Relaxed point defects in CaSb4Te7 (P-3m1)

Each is one defect in a periodic cell, named by the atoms that it adds and removes. Nearby atoms may have rearranged, and its site needn't be the most stable one. Unless it was free, the lattice is the bulk crystal's, which may come from another functional.

One interstitial Sb atom (Ca7Sb29Te49, charge +2, atomic moments summing to 0.5 μB), relaxed in r2SCAN+rVV10:
85
Lattice="8.6343 7.4775 0 10.7928 -3.7387 0 -4.3171 0 -24.4342" pbc="T T T"
Te 4.334 -2.449 -22.621
Te -2.149 1.244 -22.614
Te 6.505 1.24 -22.614
Te 2.175 1.259 -22.625
Te 10.809 1.273 -22.617
Te 4.339 5.017 -22.605
Te 8.646 4.999 -22.6
Sb 0.033 2.5 -20.863
Sb 4.426 2.454 -20.651
Sb 2.229 -1.267 -20.6
Sb 6.445 -1.288 -20.621
Sb 12.975 2.541 -20.622
Sb 8.671 2.586 -20.641
Sb 6.413 6.205 -20.622
Te 2.229 3.753 -19.078
Te 0.016 -0.029 -19.028
Te 8.616 0.023 -19.038
Te 6.491 3.718 -18.954
Te 4.345 -0.021 -18.939
Te 10.81 3.745 -18.938
Te 15.103 3.718 -18.93
Sb 0.016 2.543 -17.248
Te 6.435 1.265 -15.753
Te 8.609 4.975 -15.764
Te 8.593 -2.458 -15.665
Te 2.189 1.216 -15.689
Te 10.795 1.307 -15.71
Te 4.336 5 -15.75
Te 12.935 4.989 -15.741
Sb 6.479 6.176 -14.081
Sb 2.088 -1.355 -14.033
Sb 6.344 -1.209 -14.049
Sb 4.34 2.533 -14.02
Sb 8.527 2.486 -14.049
Sb 13.065 2.524 -14.011
Sb 10.758 -1.26 -13.725
Te -0.024 -0.026 -12.091
Te 4.269 0.003 -12.093
Te 8.584 -0.008 -12.092
Te 12.959 0.004 -12.081
Te 6.464 3.71 -12.136
Te 10.777 3.71 -12.108
Te 15.103 3.712 -12.113
Sb 12.957 4.986 -10.183
Sb 8.648 -2.47 -10.075
Sb 2.184 1.226 -10.133
Sb 6.431 1.241 -10.12
Sb 10.772 1.232 -10.131
Sb 8.674 4.944 -10.077
Sb 4.313 5.008 -10.079
Te 6.427 -1.268 -8.455
Te 12.936 2.454 -8.467
Te 10.796 6.195 -8.461
Te 10.759 -1.282 -8.438
Te 4.294 2.44 -8.436
Te 8.616 2.439 -8.447
Te 6.478 6.211 -8.437
Te 0.007 0.015 -5.658
Te 4.318 0.002 -5.657
Te 8.629 0.017 -5.657
Te 12.949 0.004 -5.658
Te 15.106 3.749 -5.652
Te 6.476 3.753 -5.663
Te 10.8 3.755 -5.647
Sb 8.631 -2.495 -4.005
Sb 2.164 1.234 -3.998
Sb 10.79 1.246 -4.003
Sb 15.106 1.235 -4.005
Sb 6.471 1.25 -4.006
Sb 8.633 4.986 -4.004
Sb 12.955 4.98 -3.992
Te 6.485 -1.251 -2
Te 10.798 -1.255 -2.003
Te 4.323 2.475 -1.995
Te 8.638 2.497 -2.005
Te 12.952 2.472 -2.004
Te 17.265 2.485 -2.002
Te 10.794 6.207 -1.996
Ca 0.005 -0.002 -0.124
Ca 4.325 -0.012 -0.109
Ca 8.655 0.019 -0.125
Ca 12.964 -0.006 -0.11
Ca 6.487 3.747 -0.105
Ca 10.81 3.731 -0.089
Ca 15.105 3.75 -0.117

Te in place of one Ca atom (Ca6Sb28Te50, charge -1, atomic moments summing to 0.6 μB), relaxed in r2SCAN+rVV10:
84
Lattice="8.6343 7.4775 0 10.7928 -3.7387 0 -4.3171 0 -24.4342" pbc="T T T"
Ca 2.174 3.749 -24.423
Ca 10.784 3.737 -24.426
Ca 6.447 3.786 -24.422
Te -2.235 1.183 -22.58
Te 2.154 1.217 -22.53
Te 6.449 1.226 -22.526
Te 10.77 1.232 -22.528
Te 8.611 4.992 -22.516
Te 4.237 -2.497 -22.405
Te 4.285 4.813 -22.328
Sb 4.29 2.496 -20.575
Sb 2.225 -1.299 -20.485
Sb -0.05 2.414 -20.474
Sb 12.905 2.425 -20.478
Sb 8.604 2.47 -20.508
Sb 6.461 6.193 -20.456
Sb 6.404 -1.284 -20.423
Te -0.081 -0.012 -18.789
Te 8.608 -0.032 -18.83
Te 2.08 3.627 -18.835
Te 6.448 3.669 -18.824
Te 10.742 3.681 -18.832
Te 15.067 3.655 -18.817
Te 4.307 -0.173 -18.736
Te 8.631 -2.463 -15.867
Te 2.166 1.256 -15.875
Te 6.477 1.271 -15.871
Te 10.791 1.272 -15.863
Te 4.304 5.005 -15.869
Te 8.631 5.013 -15.868
Te 12.953 4.985 -15.864
Sb 10.785 -1.256 -14.173
Sb 2.155 -1.249 -14.18
Sb 6.463 -1.249 -14.187
Sb 4.307 2.487 -14.177
Sb 8.628 2.491 -14.182
Sb 12.934 2.494 -14.161
Sb 6.462 6.23 -14.181
Te -0.001 -0.001 -12.23
Te 4.319 0.001 -12.227
Te 8.635 -0.007 -12.22
Te 2.157 3.738 -12.218
Te 6.473 3.744 -12.216
Te 10.79 3.736 -12.209
Te 15.108 3.739 -12.206
Sb 8.645 -2.492 -10.254
Sb 2.174 1.243 -10.275
Sb 6.48 1.246 -10.254
Sb 10.801 1.25 -10.258
Sb 4.323 4.992 -10.264
Sb 8.645 4.987 -10.25
Sb 12.954 4.986 -10.256
Te 6.475 -1.275 -8.566
Te 10.803 -1.268 -8.566
Te 2.155 -1.248 -8.572
Te 4.316 2.464 -8.574
Te 8.629 2.467 -8.565
Te 12.942 2.48 -8.562
Te 6.477 6.201 -8.569
Te 10.799 3.907 -5.705
Te 0.039 0.081 -5.624
Te 4.365 0.057 -5.609
Te 8.657 0.065 -5.617
Te 13.025 0.106 -5.606
Te 15.184 3.747 -5.65
Te 6.498 3.765 -5.611
Sb 8.643 -2.461 -3.984
Sb 2.201 1.31 -3.962
Sb 15.156 1.321 -3.966
Sb 8.702 5.018 -4.019
Sb 12.88 5.037 -3.956
Sb 10.816 1.238 -3.867
Sb 6.503 1.266 -3.933
Te 10.821 -1.077 -2.114
Te 10.865 6.232 -2.034
Te 6.494 -1.257 -1.925
Te 4.336 2.504 -1.913
Te 8.656 2.509 -1.914
Te 12.95 2.518 -1.914
Te 17.339 2.551 -1.862
Te 10.79 -3.738 -0.002
Ca 8.658 -0.053 -0.02
Ca 4.32 -0.002 -0.017
Ca 12.932 -0.014 -0.019

Ca in place of one Te atom (Ca8Sb28Te48, charge +2), relaxed in r2SCAN+rVV10:
84
Lattice="8.6343 7.4775 0 10.7928 -3.7387 0 -4.3171 0 -24.4342" pbc="T T T"
Ca -0.019 0 -24.406
Ca 4.283 0.018 -24.398
Ca 8.622 0.01 -24.406
Ca 15.102 3.734 -24.41
Ca 2.157 3.759 -24.413
Ca 6.449 3.75 -24.41
Ca 10.797 3.754 -24.4
Te 4.312 -2.475 -22.518
Te -2.173 1.262 -22.511
Te 2.129 1.266 -22.517
Te 6.456 1.256 -22.509
Te 10.78 1.264 -22.517
Te 4.306 5.002 -22.495
Te 8.62 4.994 -22.523
Sb 2.156 -1.238 -20.492
Sb 6.472 -1.24 -20.49
Sb -0.014 2.496 -20.488
Sb 4.306 2.498 -20.493
Sb 8.629 2.498 -20.5
Sb 12.946 2.5 -20.485
Sb 6.475 6.228 -20.491
Te -0.006 -0.009 -18.826
Te 4.303 -0.009 -18.83
Te 8.614 -0.004 -18.838
Te 2.138 3.734 -18.833
Te 6.459 3.723 -18.841
Te 10.777 3.737 -18.831
Te 15.105 3.719 -18.828
Te 4.36 -2.472 -15.9
Te 8.653 -2.473 -15.894
Te 2.165 1.298 -15.903
Te 6.489 1.281 -15.867
Te 10.765 1.289 -15.88
Te 4.31 4.968 -15.872
Te 8.605 4.984 -15.88
Sb 2.173 -1.252 -14.3
Sb 6.522 -1.272 -14.219
Sb 10.771 -1.222 -14.227
Sb 4.32 2.48 -14.183
Sb 12.964 2.47 -14.204
Sb 6.451 6.158 -14.157
Sb 8.673 2.485 -14.128
Te 15.109 3.729 -12.268
Te -0.022 0.004 -12.19
Te 4.291 -0.033 -12.216
Te 8.64 0.003 -12.245
Te 2.156 3.727 -12.216
Te 6.481 3.728 -12.226
Te 10.803 3.778 -12.194
Sb 8.728 -2.558 -10.341
Sb 6.446 1.117 -10.282
Sb 2.233 1.218 -10.287
Sb 8.639 4.944 -10.252
Sb 4.313 4.996 -10.289
Sb 13.024 4.985 -10.261
Sb 10.789 1.209 -10.241
Te 10.769 -1.305 -8.602
Te 4.359 2.439 -8.611
Te 8.596 2.423 -8.591
Te 12.951 2.475 -8.595
Te 6.475 6.242 -8.602
Te 10.825 6.173 -8.606
Ca 6.435 -1.173 -7.644
Te -0.041 0.021 -5.591
Te 4.322 0.032 -5.61
Te 8.599 0.005 -5.625
Te 12.944 0.02 -5.577
Te 6.477 3.74 -5.591
Te 10.799 3.786 -5.59
Te 15.09 3.805 -5.642
Sb 8.571 -2.496 -3.944
Sb 15.137 1.099 -3.872
Sb 6.504 1.23 -3.93
Sb 1.96 1.306 -3.858
Sb 10.916 1.372 -3.877
Sb 8.618 4.991 -3.903
Sb 12.941 5.049 -3.942
Te 12.917 2.491 -1.958
Te 10.787 -1.256 -1.94
Te 6.46 -1.245 -1.915
Te 4.307 2.52 -1.949
Te 8.63 2.485 -1.92
Te 17.245 2.499 -1.927
Te 10.783 6.238 -1.927

Ca in place of one Te atom (Ca8Sb28Te48, charge +4), relaxed in r2SCAN+rVV10:
84
Lattice="8.6343 7.4775 0 10.7928 -3.7387 0 -4.3171 0 -24.4342" pbc="T T T"
Ca 6.499 -3.716 -24.221
Ca 8.661 0.032 -24.213
Ca 4.432 0.117 -24.157
Ca 2.17 3.755 -24.231
Ca 6.496 3.773 -24.228
Ca -0.108 0.063 -24.149
Ca 10.845 3.645 -24.127
Te 2.151 1.237 -22.456
Te 4.318 -2.424 -22.45
Te 6.532 1.304 -22.352
Te 4.322 5.006 -22.389
Te 8.678 5.012 -22.44
Te 10.813 1.219 -22.343
Te -2.19 1.298 -22.344
Sb 2.168 -1.225 -20.352
Sb 6.476 -1.209 -20.326
Sb 0.005 2.494 -20.316
Sb 4.337 2.511 -20.337
Sb 8.666 2.516 -20.327
Sb 12.972 2.498 -20.331
Sb 6.468 6.254 -20.34
Te 0.003 -0.014 -18.691
Te 4.31 -0.003 -18.687
Te 8.636 0 -18.686
Te 2.17 3.743 -18.685
Te 6.466 3.726 -18.693
Te 10.805 3.744 -18.692
Te 15.129 3.734 -18.688
Te 8.622 -2.475 -15.951
Te 2.149 1.222 -15.952
Te 6.41 1.231 -15.959
Te 4.288 4.995 -15.95
Te 8.611 4.981 -15.999
Te 12.945 4.954 -15.963
Te 10.767 1.218 -15.946
Sb 2.144 -1.324 -14.333
Sb 6.426 -1.282 -14.257
Sb 10.775 -1.292 -14.255
Sb 8.544 2.437 -14.345
Sb 12.91 2.429 -14.251
Sb 6.436 6.233 -14.328
Sb 4.242 2.458 -14.244
Te 0.061 -0.087 -12.342
Te 4.267 -0.016 -12.338
Te 8.632 -0.023 -12.342
Te 10.664 3.636 -12.346
Te 2.128 3.703 -12.284
Te 15.077 3.685 -12.331
Te 6.439 3.782 -12.331
Sb 8.773 -2.608 -10.562
Sb 6.438 1.35 -10.542
Sb 12.721 4.835 -10.547
Sb 2.155 1.208 -10.309
Sb 10.753 1.181 -10.318
Sb 8.586 4.929 -10.303
Sb 4.281 4.965 -10.32
Te 6.415 -1.357 -9.295
Te 10.749 -1.321 -8.664
Te 4.316 2.439 -8.67
Te 8.59 2.424 -8.661
Te 12.901 2.464 -8.67
Te 6.449 6.191 -8.662
Te 10.747 6.163 -8.656
Ca 6.599 -1.151 -6.494
Te -0.133 0.079 -5.38
Te 12.988 0.057 -5.389
Te 4.145 0.161 -5.446
Te 8.94 0.223 -5.39
Te 15.14 3.547 -5.422
Te 6.547 3.677 -5.405
Te 10.953 3.897 -5.373
Sb 6.628 1.294 -3.817
Sb 12.968 5.124 -3.787
Sb 8.621 -2.563 -3.736
Sb 2.018 1.37 -3.652
Sb 8.669 5.01 -3.707
Sb 15.135 1.08 -3.646
Sb 11.035 1.395 -3.61
Te 10.782 -1.189 -1.764
Te 4.312 2.447 -1.777
Te 8.653 2.505 -1.782
Te 17.291 2.542 -1.77
Te 10.841 6.255 -1.788
Te 13.065 2.564 -1.748

Ca in place of one Te atom (Ca8Sb28Te48, charge -2), relaxed in r2SCAN+rVV10:
84
Lattice="8.6343 7.4775 0 10.7928 -3.7387 0 -4.3171 0 -24.4342" pbc="T T T"
Ca -0.005 -0.005 -24.413
Ca 4.305 0.012 -24.413
Ca 8.635 0.007 -24.417
Ca 2.162 3.747 -24.419
Ca 6.454 3.746 -24.418
Ca 10.798 3.743 -24.411
Ca 4.317 7.468 -24.416
Te 4.313 -2.475 -22.546
Te -2.161 1.261 -22.542
Te 2.148 1.258 -22.54
Te 6.473 1.254 -22.548
Te 10.788 1.257 -22.538
Te 4.304 4.994 -22.522
Te 8.623 4.988 -22.548
Sb 2.157 -1.243 -20.461
Sb 6.47 -1.247 -20.475
Sb -0.012 2.487 -20.461
Sb 4.314 2.491 -20.47
Sb 8.632 2.495 -20.474
Sb 12.946 2.497 -20.454
Sb 6.466 6.233 -20.467
Te -0.012 -0.023 -18.798
Te 4.308 -0.024 -18.802
Te 8.619 -0.019 -18.811
Te 2.151 3.719 -18.803
Te 6.463 3.722 -18.812
Te 10.774 3.725 -18.796
Te 15.102 3.724 -18.801
Te 8.636 -2.485 -15.876
Te 2.145 1.267 -15.899
Te 6.473 1.264 -15.88
Te 10.801 1.28 -15.889
Te 4.324 5.044 -15.9
Te 8.628 5.017 -15.877
Te 12.931 4.994 -15.903
Sb 10.722 -1.257 -14.212
Sb 6.451 -1.245 -14.231
Sb 4.343 2.397 -14.174
Sb 12.995 2.56 -14.214
Sb 2.027 -1.19 -14.137
Sb 8.718 2.497 -14.091
Sb 6.411 6.141 -14.098
Te 0.009 0.021 -12.255
Te 4.324 -0.016 -12.275
Te 8.612 -0.015 -12.283
Te 6.451 3.717 -12.271
Te 10.795 3.727 -12.26
Te 15.097 3.778 -12.251
Te 2.173 3.733 -12.227
Sb 2.183 1.232 -10.374
Sb 10.776 1.243 -10.39
Sb 4.332 5.01 -10.378
Sb 8.631 4.977 -10.35
Sb 6.464 1.069 -10.063
Sb 8.519 -2.4 -9.945
Sb 13.086 5.056 -9.933
Te 10.816 -1.277 -8.602
Te 12.924 2.445 -8.625
Te 4.338 2.477 -8.624
Te 8.607 2.464 -8.618
Te 6.499 6.222 -8.615
Te 10.766 6.182 -8.592
Ca 6.471 -1.213 -7.759
Te -0.027 0.014 -5.631
Te 4.323 0.021 -5.63
Te 8.629 0.008 -5.633
Te 12.956 0.015 -5.609
Te 6.485 3.73 -5.628
Te 10.81 3.773 -5.634
Te 15.109 3.77 -5.638
Sb 8.597 -2.503 -3.965
Sb 6.502 1.223 -3.966
Sb 12.954 5.029 -3.969
Sb 15.143 1.113 -3.908
Sb 2.002 1.285 -3.903
Sb 10.903 1.35 -3.915
Sb 8.632 4.981 -3.947
Te 12.927 2.485 -1.955
Te 6.473 -1.253 -1.922
Te 10.81 -1.265 -1.941
Te 4.317 2.503 -1.945
Te 8.639 2.48 -1.925
Te 17.259 2.48 -1.927
Te 10.795 6.233 -1.926

Ca in place of one Te atom (Ca8Sb28Te48, charge -4), relaxed in r2SCAN+rVV10:
84
Lattice="8.6343 7.4775 0 10.7928 -3.7387 0 -4.3171 0 -24.4342" pbc="T T T"
Ca 6.475 -3.724 -24.428
Ca -0.013 0.017 -24.422
Ca 4.323 0.015 -24.428
Ca 8.641 0.016 -24.425
Ca 6.47 3.741 -24.421
Ca 2.164 3.757 -24.422
Ca 10.773 3.757 -24.427
Te 4.311 -2.474 -22.546
Te -2.157 1.286 -22.518
Te 2.158 1.273 -22.518
Te 6.474 1.266 -22.533
Te 10.795 1.277 -22.524
Te 4.327 5.025 -22.524
Te 8.629 5.021 -22.529
Sb 2.145 -1.217 -20.465
Sb 6.462 -1.229 -20.516
Sb 0.009 2.519 -20.484
Sb 4.33 2.529 -20.497
Sb 8.643 2.548 -20.477
Sb 12.949 2.528 -20.476
Sb 6.478 6.247 -20.468
Te 0.012 0.012 -18.804
Te 4.315 0.018 -18.831
Te 8.604 0.022 -18.85
Te 2.173 3.743 -18.826
Te 10.787 3.744 -18.803
Te 6.467 3.757 -18.813
Te 15.106 3.768 -18.819
Te 4.293 -2.303 -16.07
Te 8.74 -2.237 -16.086
Te 10.748 1.258 -16.013
Te 8.698 5.043 -16.001
Te 2.22 1.311 -15.892
Te 4.319 5.164 -15.932
Te 6.433 1.336 -15.841
Sb 12.795 2.794 -14.593
Sb 6.47 6.693 -14.466
Sb 2.166 -1.278 -14.262
Sb 10.854 -1.205 -14.255
Sb 8.543 2.635 -14.348
Sb 4.387 2.316 -14.073
Sb 6.577 -2.537 -13.14
Ca 4.263 5.55 -12.655
Te 0.061 0.031 -12.352
Te 10.817 3.816 -12.336
Te 4.305 0.043 -12.22
Te 6.597 3.716 -12.217
Te 12.782 -0.038 -12.146
Te 8.758 0.165 -12.116
Sb 8.527 -2.415 -10.723
Sb 13.644 4.373 -10.707
Sb 6.393 1.243 -10.273
Sb 2.21 1.208 -10.201
Sb 8.735 5.042 -10.188
Sb 10.737 1.175 -10.127
Sb 14.87 1.616 -9.593
Te 6.507 -1.417 -8.799
Te 10.738 -1.255 -8.613
Te 2.098 -1.229 -8.544
Te 4.334 2.318 -8.472
Te 8.552 2.529 -8.541
Te 6.524 6.355 -8.531
Te 12.787 2.547 -7.968
Te 12.93 0.026 -5.666
Te 4.319 0.001 -5.603
Te 8.612 0.027 -5.615
Te -0.004 0.061 -5.577
Te 6.458 3.791 -5.598
Te 10.755 3.804 -5.56
Te 15.123 3.789 -5.591
Sb 15.07 1.255 -3.962
Sb 8.628 -2.483 -3.928
Sb 2.158 1.288 -3.95
Sb 6.462 1.262 -3.938
Sb 10.783 1.255 -3.95
Sb 8.597 5.035 -3.908
Sb 12.944 5.016 -3.91
Te 6.462 -1.228 -1.876
Te 10.812 -1.243 -1.872
Te 4.329 2.498 -1.87
Te 8.629 2.491 -1.9
Te 12.937 2.483 -1.895
Te 17.241 2.505 -1.887
Te 10.783 6.203 -1.864

Ca in place of one Te atom (Ca8Sb28Te48, charge +3, atomic moments summing to 0.4 μB), relaxed in r2SCAN+rVV10:
84
Lattice="8.6343 7.4775 0 10.7928 -3.7387 0 -4.3171 0 -24.4342" pbc="T T T"
Ca 6.496 -3.719 -24.268
Ca 8.658 0.031 -24.252
Ca 2.179 3.762 -24.275
Ca 6.492 3.772 -24.265
Ca -0.082 0.049 -24.217
Ca 4.388 0.096 -24.226
Ca 10.848 3.684 -24.204
Te 4.32 -2.431 -22.468
Te 2.151 1.243 -22.473
Te 8.683 5.013 -22.468
Te 10.815 1.245 -22.38
Te -2.17 1.286 -22.382
Te 6.507 1.285 -22.388
Te 4.326 5.008 -22.401
Sb 2.173 -1.227 -20.4
Sb 6.48 -1.213 -20.374
Sb 0.008 2.492 -20.368
Sb 4.342 2.513 -20.376
Sb 8.668 2.51 -20.375
Sb 12.972 2.496 -20.374
Sb 6.477 6.254 -20.379
Te 0.013 -0.01 -18.731
Te 4.318 -0.01 -18.732
Te 8.641 -0.005 -18.732
Te 2.168 3.744 -18.728
Te 6.471 3.727 -18.733
Te 10.804 3.744 -18.735
Te 15.132 3.729 -18.73
Te 8.616 4.98 -15.978
Te 8.625 -2.473 -15.931
Te 2.16 1.222 -15.92
Te 6.41 1.23 -15.938
Te 10.768 1.215 -15.917
Te 12.956 4.948 -15.938
Te 4.289 4.997 -15.919
Sb 2.151 -1.335 -14.316
Sb 8.541 2.436 -14.322
Sb 6.439 6.237 -14.306
Sb 6.435 -1.282 -14.23
Sb 10.781 -1.293 -14.23
Sb 12.914 2.423 -14.221
Sb 4.249 2.458 -14.213
Te 0.082 -0.094 -12.32
Te 4.273 -0.016 -12.316
Te 8.644 -0.021 -12.318
Te 10.666 3.632 -12.321
Te 2.134 3.704 -12.253
Te 15.091 3.677 -12.316
Te 6.445 3.783 -12.304
Sb 8.796 -2.622 -10.542
Sb 6.448 1.349 -10.518
Sb 12.72 4.836 -10.521
Sb 2.168 1.204 -10.276
Sb 10.758 1.175 -10.275
Sb 8.597 4.927 -10.275
Sb 4.292 4.969 -10.288
Te 6.435 -1.369 -9.299
Te 10.76 -1.33 -8.629
Te 4.328 2.436 -8.639
Te 8.596 2.422 -8.621
Te 12.907 2.464 -8.638
Te 6.462 6.193 -8.627
Te 10.767 6.151 -8.627
Ca 6.556 -1.114 -6.502
Te 12.979 0.045 -5.411
Te -0.139 0.104 -5.364
Te 4.156 0.159 -5.378
Te 15.137 3.617 -5.374
Te 6.529 3.66 -5.399
Te 10.943 3.911 -5.367
Te 8.903 0.168 -5.338
Sb 8.644 5.039 -3.767
Sb 15.157 1.032 -3.673
Sb 6.608 1.2 -3.736
Sb 1.92 1.347 -3.667
Sb 13.048 5.137 -3.725
Sb 8.46 -2.461 -3.622
Sb 11.037 1.449 -3.649
Te 10.774 -1.186 -1.757
Te 4.33 2.468 -1.775
Te 8.664 2.507 -1.793
Te 17.28 2.54 -1.789
Te 13.046 2.559 -1.754
Te 10.825 6.258 -1.791

Ca in place of one Te atom (Ca8Sb28Te48, charge -1, atomic moments summing to 0.5 μB), relaxed in r2SCAN+rVV10:
84
Lattice="8.6343 7.4775 0 10.7928 -3.7387 0 -4.3171 0 -24.4342" pbc="T T T"
Ca -0.008 -0.006 -24.415
Ca 4.3 0.006 -24.413
Ca 8.632 0.004 -24.417
Ca 2.159 3.744 -24.42
Ca 6.453 3.741 -24.421
Ca 10.795 3.74 -24.413
Ca 4.315 7.465 -24.417
Te 4.311 -2.483 -22.54
Te 6.466 1.246 -22.54
Te -2.164 1.256 -22.534
Te 2.142 1.253 -22.534
Te 10.784 1.254 -22.533
Te 4.304 4.985 -22.519
Te 8.619 4.984 -22.548
Sb 6.469 -1.25 -20.48
Sb 2.154 -1.246 -20.478
Sb -0.015 2.486 -20.474
Sb 4.312 2.487 -20.48
Sb 8.629 2.494 -20.486
Sb 12.948 2.494 -20.471
Sb 6.467 6.228 -20.483
Te -0.016 -0.027 -18.814
Te 4.301 -0.032 -18.812
Te 8.617 -0.017 -18.819
Te 2.148 3.716 -18.819
Te 6.458 3.717 -18.822
Te 10.777 3.721 -18.817
Te 15.104 3.713 -18.813
Te 8.635 -2.477 -15.885
Te 2.113 1.254 -15.894
Te 6.451 1.263 -15.875
Te 10.814 1.29 -15.879
Te 4.312 5.009 -15.869
Te 12.958 4.983 -15.887
Te 8.615 4.979 -15.848
Sb 10.741 -1.251 -14.232
Sb 6.464 -1.242 -14.223
Sb 4.348 2.409 -14.176
Sb 13.001 2.556 -14.197
Sb 2.047 -1.19 -14.144
Sb 8.74 2.513 -14.105
Sb 6.406 6.166 -14.091
Te 0.007 0.013 -12.257
Te 4.325 -0.04 -12.26
Te 6.438 3.724 -12.266
Te 8.613 -0.034 -12.244
Te 2.166 3.731 -12.21
Te 10.771 3.727 -12.236
Te 15.105 3.774 -12.245
Sb 2.21 1.242 -10.371
Sb 10.788 1.25 -10.356
Sb 4.333 5.031 -10.36
Sb 8.626 5.001 -10.337
Sb 6.498 1.109 -10.164
Sb 8.574 -2.357 -10.006
Sb 13.034 5.049 -9.942
Te 10.839 -1.274 -8.598
Te 4.349 2.456 -8.633
Te 8.606 2.469 -8.625
Te 12.929 2.462 -8.6
Te 10.756 6.186 -8.591
Te 6.484 6.256 -8.612
Ca 6.463 -1.209 -7.774
Te -0.028 0.017 -5.613
Te 4.33 0.019 -5.627
Te 8.622 0.004 -5.635
Te 12.96 0.012 -5.602
Te 6.486 3.734 -5.619
Te 10.807 3.774 -5.62
Te 15.108 3.779 -5.638
Sb 8.592 -2.499 -3.959
Sb 6.503 1.224 -3.96
Sb 12.957 5.03 -3.965
Sb 15.144 1.114 -3.901
Sb 2.004 1.287 -3.894
Sb 10.904 1.348 -3.911
Sb 8.632 4.983 -3.934
Te 12.923 2.481 -1.958
Te 6.47 -1.255 -1.924
Te 10.809 -1.266 -1.945
Te 4.316 2.506 -1.949
Te 8.636 2.474 -1.928
Te 17.257 2.483 -1.928
Te 10.793 6.231 -1.929
